Relaxed surfaces of Ag3AsS4 (Pmn21)

Miller indices refer to the conventional cell with roughly a = 7.8 Å, b = 7.0 Å, c = 6.6 Å. A slab's termination, or an adsorbate's site, needn't be the most stable one. Unless it was free, the lattice is the bulk crystal's, which may come from another functional.

A (210) slab (24 Ag, 8 As and 32 S atoms), relaxed in r2SCAN+rVV10 with the first 32 atoms held:
64
Lattice="6.431 0 0 0 16.0786 0 0 0 29.8645" pbc="T T F"
S 5.628 8.513 11.817
S 6.011 4.958 11.891
Ag 3.585 13.514 11.989
Ag 2.966 9.048 12.108
As 3.436 1.232 12.229
S 5.62 1.153 12.186
S 6.011 12.847 12.167
Ag 3.585 5.172 12.547
Ag 0.37 9.075 13.945
S 2.796 1.399 14.325
As 0.221 13.015 14.263
S 2.404 13.094 14.306
Ag 6.182 5.198 14.384
Ag 0.37 0.732 14.503
S 2.796 9.288 14.601
S 2.413 5.734 14.675
S 5.628 14.72 15.189
S 6.011 11.165 15.263
Ag 3.585 3.643 15.361
S 6.011 2.976 15.54
Ag 2.966 15.255 15.48
As 3.436 7.439 15.601
S 5.62 7.36 15.558
Ag 3.585 11.379 15.92
Ag 0.37 15.282 17.317
As 0.221 3.143 17.635
S 2.404 3.222 17.678
S 2.796 7.606 17.697
Ag 6.182 11.405 17.756
Ag 0.37 6.939 17.876
S 2.413 11.941 18.047
S 2.796 15.495 17.974
S 2.436 9.67 7.831
S 2.411 13.329 8.278
S 5.386 11.516 8.378
Ag 0.04 9.331 8.617
S 5.99 6.824 8.787
As 3.241 11.441 8.819
Ag 3.829 8.031 9.021
Ag 0.436 12.997 9.719
As 0.237 6.792 10.849
S 2.419 6.865 10.908
S 2.925 11.257 11.031
S 2.761 15.627 11.014
S 3.016 3.049 11.123
Ag 0.643 2.844 11.297
Ag 0.527 10.51 11.281
Ag 0.447 15.149 11.697
Ag 3.663 5.305 18.167
Ag 3.859 1.531 18.567
Ag 3.742 9.944 18.583
S 6.232 1.325 18.741
S 6.141 9.197 18.834
S 5.976 4.827 18.851
S 5.634 13.588 18.956
As 3.453 13.661 19.015
Ag 3.652 7.456 20.145
Ag 0.614 12.423 20.844
As 0.026 9.012 21.045
S 2.774 13.63 21.078
Ag 3.255 11.122 21.248
S 2.17 8.937 21.486
S 5.627 7.124 21.587
S 5.651 10.784 22.034

A (100) slab (12 Ag, 4 As and 16 S atoms), relaxed in r2SCAN+rVV10:
32
Lattice="6.431 0 0 0 7.064 0 0 0 29.4371" pbc="T T F"
S 2.372 2.356 7.087
Ag 2.694 4.564 7.837
S 5.529 1.443 8.409
As 3.372 1.45 8.756
S 2.404 6.527 9.091
Ag 6.185 6.468 9.557
Ag 0.326 2.089 10.576
Ag 3.645 4.954 10.621
S 2.862 2.477 10.658
S 6.093 4.569 11.093
Ag 3.448 1.038 12.637
S 6.006 0.718 12.673
As 0.377 5.737 12.846
S 2.558 5.738 12.842
Ag 0.438 2.235 14.483
S 6.155 4.689 14.657
S 2.94 2.375 14.78
Ag 3.654 4.829 14.955
As 3.593 1.327 16.591
S 5.773 1.326 16.595
Ag 0.232 6.026 16.801
S 2.79 6.346 16.764
S 2.878 2.495 18.344
Ag 0.429 2.11 18.816
S 6.077 4.587 18.779
Ag 3.541 4.975 18.861
Ag 2.97 0.596 19.88
S 5.619 0.537 20.346
As 0.157 5.614 20.681
S 2.313 5.621 21.028
Ag 5.909 2.5 21.6
S 5.588 4.708 22.351

A (010) slab (18 Ag, 6 As and 24 S atoms), relaxed in r2SCAN+rVV10 with the first 20 atoms held:
48
Lattice="6.431 0 0 0 7.676 0 0 0 33.6264" pbc="T T F"
S 2.796 1.762 12.298
S 2.796 5.914 12.298
S 6.011 2.076 14.264
S 6.011 5.6 14.264
Ag 3.585 1.601 14.765
Ag 3.585 6.075 14.765
As 0.221 3.838 15.412
S 2.404 3.838 15.501
Ag 6.182 0 15.665
S 2.413 0 16.274
S 5.628 3.838 17.352
Ag 2.966 3.838 17.961
S 5.62 0 18.125
As 3.436 0 18.215
Ag 0.37 2.237 18.862
Ag 0.37 5.439 18.862
S 2.796 1.762 19.362
S 2.796 5.914 19.362
S 6.011 2.076 21.328
S 6.011 5.6 21.328
S 6.064 2.06 7.127
S 6.064 5.616 7.127
Ag 3.864 1.716 8.142
Ag 3.864 5.96 8.142
As 0.23 3.838 8.252
S 2.42 3.838 8.367
Ag 6.251 0 8.62
S 2.442 0 9.227
S 5.664 3.838 10.236
Ag 2.988 3.838 10.846
S 5.636 0 11.103
As 3.452 0 11.182
Ag 0.372 2.262 11.788
Ag 0.372 5.414 11.788
Ag 3.588 1.576 21.839
Ag 3.588 6.1 21.839
As 0.237 3.838 22.444
S 2.421 3.838 22.523
Ag 6.203 0 22.781
S 2.448 0 23.39
S 5.658 3.838 24.399
Ag 3.035 3.838 25.006
S 5.636 0 25.259
As 3.446 0 25.375
Ag 0.648 2.122 25.484
Ag 0.648 5.554 25.484
S 2.848 1.778 26.499
S 2.848 5.898 26.499
